Relaxed structures: P-62m Pd2Si(10-10) on Fm-3m Ca(110)

6 cells of Pd2Si(10-10) on 6 of Ca(110), with [0001] along [1-1-2]; the film is strained by −0.8% and −2.6% in the plane and +2.4% along its normal. The learned potential PET-MAD placed the film on the substrate, for up to three pairs of terminations. DFT then relaxed up to 6 Å on each side of the interface, with the rest of the substrate held and the rest of the film rigid, and the same atoms of each slab alone.

The interface (36 Ca, 108 Pd and 54 Si atoms), relaxed in r2SCAN+rVV10:
198
Lattice="3.928 5.555 0 -15.7119 11.11 0 0 0 40.32" pbc="T T F"
Ca -1.97 2.772 6.916
Ca 1.958 2.772 6.916
Ca -9.826 8.327 6.916
Ca -5.898 8.327 6.916
Ca -1.97 8.327 6.916
Ca -9.826 13.882 6.916
Ca -3.929 5.55 8.807
Ca -0.001 5.55 8.807
Ca -11.785 11.104 8.807
Ca -7.857 11.104 8.807
Ca -3.929 11.104 8.807
Ca -11.785 16.66 8.807
Ca -1.958 2.779 10.742
Ca -9.814 8.334 10.742
Ca -5.886 8.334 10.742
Ca -1.958 8.334 10.742
Ca -13.742 13.889 10.742
Ca -9.814 13.889 10.742
Ca -0.035 0.094 12.54
Ca 0.063 5.432 12.55
Ca -3.912 5.685 12.525
Ca -11.761 10.954 12.498
Ca -3.854 11.047 12.497
Ca -7.906 11.207 12.511
Ca -3.355 2.979 15.18
Ca -6.591 9.408 15.315
Ca -11.943 13.342 15.283
Ca -8.839 6.852 15.536
Ca 0.155 2.654 15.648
Ca -1.631 5.941 15.64
Ca -13.913 10.555 15.587
Ca -3.087 9.078 15.692
Ca -10.238 10.018 15.85
Ca -8.373 12.833 15.79
Ca 2.155 5.356 15.94
Ca -5.097 6.24 15.928
Pd -2.377 4.214 17.731
Pd -0.189 7.177 17.739
Pd -7.443 8.07 17.726
Pd -5.6 10.72 17.734
Pd -10.829 14.459 17.733
Si -0.023 4.753 17.833
Si -7.218 5.678 17.839
Pd -12.661 11.791 17.757
Si -1.758 1.942 17.908
Pd 2.07 3.253 17.917
Pd -5.156 4.171 17.921
Si -5.059 8.407 17.889
Si -12.368 9.379 17.865
Si -10.346 12.155 17.889
Pd -8.344 10.712 18.006
Pd 0.248 0.527 18.12
Pd -3.029 6.992 18.123
Pd -10.267 7.889 18.051
Pd -0.197 2.954 19.445
Pd 1.681 5.6 19.365
Pd -5.516 6.527 19.373
Pd -3.492 9.419 19.442
Pd -10.725 10.286 19.403
Pd -8.731 13.092 19.42
Si -3.585 5.125 19.713
Si -1.492 8.051 19.746
Si -8.729 8.951 19.727
Si -6.815 11.646 19.74
Si -12.076 15.346 19.712
Si -13.94 12.668 19.753
Pd -1.122 5.586 19.985
Pd -8.299 6.508 20.017
Pd -13.505 10.182 20.02
Pd -2.899 2.682 20.142
Pd -6.213 9.174 20.103
Pd -11.45 12.921 20.121
Pd -0.416 0.912 21.328
Pd -3.675 7.379 21.326
Pd -10.827 8.299 21.347
Pd -8.888 11.085 21.342
Pd 1.637 3.664 21.359
Pd -5.581 4.59 21.36
Si -0.924 3.421 21.687
Si 1 6.119 21.654
Si -6.188 7.066 21.656
Si -4.215 9.874 21.685
Si -11.435 10.765 21.669
Si -9.432 13.603 21.676
Pd -2.862 4.761 22.03
Pd -0.914 7.507 22.035
Pd -8.102 8.451 22.036
Pd -6.145 11.224 22.035
Pd -13.357 12.137 22.038
Pd -11.366 14.956 22.034
Pd -2.494 2.392 23.562
Pd 0.289 2.513 23.566
Si -4.535 3.845 23.565
Pd -0.53 5.17 23.562
Pd 2.253 5.291 23.566
Pd -7.731 6.095 23.562
Pd -4.949 6.217 23.566
Si -2.571 6.622 23.565
Si -9.772 7.548 23.565
Pd -5.767 8.873 23.562
Pd -2.985 8.994 23.566
Pd -12.969 9.799 23.562
Pd -10.186 9.92 23.566
Si -7.808 10.326 23.565
Si -15.009 11.252 23.565
Pd -11.005 12.576 23.562
Pd -8.222 12.698 23.566
Si -13.045 14.029 23.565
Pd -2.871 4.751 25.099
Pd -0.907 7.529 25.099
Pd -8.108 8.454 25.099
Pd -6.144 11.232 25.099
Pd -13.345 12.158 25.099
Pd -11.381 14.935 25.099
Si -0.938 3.385 25.478
Si 1.026 6.163 25.478
Si -6.175 7.089 25.478
Si -4.211 9.866 25.478
Si -11.412 10.792 25.478
Si -9.449 13.57 25.478
Pd -0.365 0.898 25.807
Pd 1.599 3.676 25.807
Pd -5.602 4.601 25.807
Pd -3.638 7.379 25.807
Pd -10.839 8.305 25.807
Pd -8.875 11.082 25.807
Pd -2.987 2.751 27.06
Pd -1.023 5.529 27.06
Pd -8.224 6.455 27.06
Pd -6.26 9.232 27.06
Pd -13.461 10.158 27.06
Pd -11.497 12.936 27.06
Si -3.557 5.236 27.389
Si -1.593 8.014 27.389
Si -8.794 8.94 27.389
Si -6.83 11.717 27.389
Si -14.032 12.643 27.389
Si -12.068 15.42 27.389
Pd -0.254 2.903 27.765
Pd 1.71 5.68 27.765
Pd -5.491 6.606 27.765
Pd -3.527 9.383 27.765
Pd -10.728 10.309 27.765
Pd -8.764 13.087 27.765
Pd 0.144 0.537 29.25
Si -1.925 2.003 29.26
Pd 2.108 3.315 29.25
Pd -5.093 4.241 29.25
Pd -2.336 4.376 29.314
Si 0.039 4.78 29.26
Si -7.162 5.706 29.26
Pd -3.129 7.018 29.25
Pd -0.372 7.154 29.314
Pd -10.331 7.944 29.25
Pd -7.573 8.079 29.314
Si -5.198 8.483 29.26
Si -12.4 9.409 29.26
Pd -8.367 10.722 29.25
Pd -5.609 10.857 29.314
Pd -12.811 11.783 29.314
Si -10.436 12.187 29.26
Pd -10.847 14.56 29.314
Pd -0.225 2.881 30.744
Pd 1.739 5.658 30.744
Pd -5.462 6.584 30.744
Pd -3.498 9.362 30.744
Pd -10.699 10.287 30.744
Pd -8.735 13.065 30.744
Si -3.547 5.241 31.243
Si -1.583 8.018 31.243
Si -8.784 8.944 31.243
Si -6.82 11.722 31.243
Si -14.021 12.647 31.243
Si -12.057 15.425 31.243
Pd -2.932 2.714 31.524
Pd -0.968 5.491 31.524
Pd -8.17 6.417 31.524
Pd -6.206 9.195 31.524
Pd -13.407 10.12 31.524
Pd -11.443 12.898 31.524
Pd -0.517 1 32.788
Pd 1.447 3.778 32.788
Pd -5.754 4.704 32.788
Pd -3.79 7.481 32.788
Pd -10.992 8.407 32.788
Pd -9.027 11.184 32.788
Si -0.987 3.423 32.998
Si 0.977 6.2 32.998
Si -6.224 7.126 32.998
Si -4.26 9.904 32.998
Si -11.462 10.829 32.998
Si -9.498 13.607 32.998
Pd -2.912 4.782 33.417
Pd -0.948 7.56 33.417
Pd -8.149 8.486 33.417
Pd -6.185 11.263 33.417
Pd -13.387 12.189 33.417
Pd -11.423 14.966 33.417

The strained slab of P-62m Pd2Si(10-10) alone (108 Pd and 54 Si atoms), relaxed in r2SCAN+rVV10:
162
Lattice="3.928 5.555 0 -15.7119 11.11 0 0 0 28.8" pbc="T T F"
Pd -2.164 4.208 6.578
Pd -0.165 7.036 6.578
Pd -7.373 7.95 6.575
Pd -5.429 10.7 6.575
Pd -12.613 11.649 6.574
Pd -10.663 14.406 6.574
Si -1.75 1.87 6.679
Si 0.172 4.677 6.653
Si -7.024 5.598 6.655
Si -5.029 8.355 6.677
Si -12.25 9.294 6.664
Si -10.276 12.064 6.667
Pd 2.205 3.239 6.914
Pd -5.002 4.169 6.912
Pd -10.224 7.862 6.947
Pd -8.267 10.644 6.938
Pd 0.255 0.452 6.97
Pd -3.017 6.932 6.973
Pd -0.19 2.877 8.183
Pd 1.748 5.618 8.183
Pd -5.45 6.551 8.185
Pd -3.469 9.353 8.185
Pd -10.681 10.262 8.185
Pd -8.711 13.048 8.184
Si -3.468 5.131 8.499
Si -1.47 7.957 8.499
Si -8.685 8.865 8.5
Si -6.729 11.631 8.5
Si -13.911 12.581 8.498
Si -11.974 15.32 8.498
Pd -0.971 5.486 8.841
Pd -13.398 10.106 8.849
Pd -2.888 2.674 8.885
Pd -8.164 6.405 8.851
Pd -6.179 9.167 8.868
Pd -11.416 12.871 8.871
Pd -0.353 0.881 10.127
Pd 1.643 3.637 10.13
Pd -5.561 4.564 10.129
Pd -3.621 7.359 10.128
Pd -10.807 8.274 10.128
Pd -8.848 11.055 10.127
Si -0.897 3.369 10.451
Si 1.048 6.12 10.451
Si -6.148 7.055 10.452
Si -4.177 9.842 10.452
Si -11.387 10.755 10.452
Si -9.413 13.548 10.452
Pd -2.838 4.729 10.807
Pd -0.881 7.497 10.807
Pd -8.078 8.428 10.808
Pd -6.115 11.204 10.808
Pd -13.321 12.125 10.807
Pd -11.348 14.915 10.807
Pd -2.469 2.372 12.342
Pd 0.314 2.493 12.346
Si -4.51 3.825 12.345
Pd -0.505 5.149 12.342
Pd 2.278 5.271 12.346
Pd -7.706 6.075 12.342
Pd -4.923 6.196 12.346
Si -2.546 6.602 12.345
Si -9.747 7.528 12.345
Pd -5.742 8.853 12.342
Pd -2.959 8.974 12.346
Pd -12.944 9.778 12.342
Pd -10.161 9.9 12.346
Si -7.783 10.305 12.345
Si -14.984 11.231 12.345
Pd -10.98 12.556 12.342
Pd -8.197 12.677 12.346
Si -13.02 14.009 12.345
Pd -2.846 4.731 13.879
Pd -0.882 7.508 13.879
Pd -8.083 8.434 13.879
Pd -6.119 11.211 13.879
Pd -13.32 12.137 13.879
Pd -11.356 14.915 13.879
Si -0.913 3.365 14.257
Si 1.051 6.143 14.257
Si -6.15 7.069 14.257
Si -4.186 9.846 14.257
Si -11.387 10.772 14.257
Si -9.423 13.549 14.257
Pd -0.34 0.878 14.586
Pd 1.624 3.655 14.586
Pd -5.577 4.581 14.586
Pd -3.613 7.359 14.586
Pd -10.814 8.284 14.586
Pd -8.85 11.062 14.586
Pd -2.962 2.731 15.839
Pd -0.998 5.509 15.839
Pd -8.199 6.434 15.839
Pd -6.235 9.212 15.839
Pd -13.436 10.138 15.839
Pd -11.472 12.915 15.839
Si -3.532 5.216 16.168
Si -1.568 7.993 16.168
Si -8.769 8.919 16.168
Si -6.805 11.697 16.168
Si -14.007 12.623 16.168
Si -12.043 15.4 16.168
Pd -0.229 2.882 16.544
Pd 1.735 5.66 16.544
Pd -5.466 6.586 16.544
Pd -3.502 9.363 16.544
Pd -10.703 10.289 16.544
Pd -8.739 13.066 16.544
Pd 0.169 0.517 18.03
Si -1.9 1.982 18.039
Pd 2.133 3.295 18.03
Pd -5.068 4.22 18.03
Si 0.064 4.76 18.039
Si -7.137 5.686 18.039
Pd -3.104 6.998 18.03
Pd -10.306 7.924 18.03
Si -5.173 8.463 18.039
Si -12.375 9.389 18.039
Pd -8.342 10.701 18.03
Si -10.411 12.166 18.039
Pd -2.311 4.356 18.094
Pd -0.347 7.133 18.094
Pd -7.548 8.059 18.094
Pd -5.584 10.837 18.094
Pd -12.786 11.763 18.094
Pd -10.822 14.54 18.094
Pd -0.199 2.861 19.524
Pd 1.765 5.638 19.524
Pd -5.437 6.564 19.524
Pd -3.473 9.341 19.524
Pd -10.674 10.267 19.524
Pd -8.71 13.045 19.524
Si -3.522 5.22 20.022
Si -1.558 7.998 20.022
Si -8.759 8.924 20.022
Si -6.795 11.701 20.022
Si -13.996 12.627 20.022
Si -12.032 15.405 20.022
Pd -2.907 2.693 20.303
Pd -0.943 5.471 20.303
Pd -8.145 6.397 20.303
Pd -6.181 9.174 20.303
Pd -13.382 10.1 20.303
Pd -11.418 12.878 20.303
Pd -0.492 0.98 21.567
Pd 1.472 3.758 21.567
Pd -5.729 4.683 21.567
Pd -3.765 7.461 21.567
Pd -10.966 8.387 21.567
Pd -9.002 11.164 21.567
Si -0.962 3.402 21.778
Si 1.002 6.18 21.778
Si -6.199 7.106 21.778
Si -4.235 9.883 21.778
Si -11.437 10.809 21.778
Si -9.473 13.587 21.778
Pd -2.887 4.762 22.197
Pd -0.923 7.539 22.197
Pd -8.124 8.465 22.197
Pd -6.16 11.243 22.197
Pd -13.362 12.169 22.197
Pd -11.398 14.946 22.197
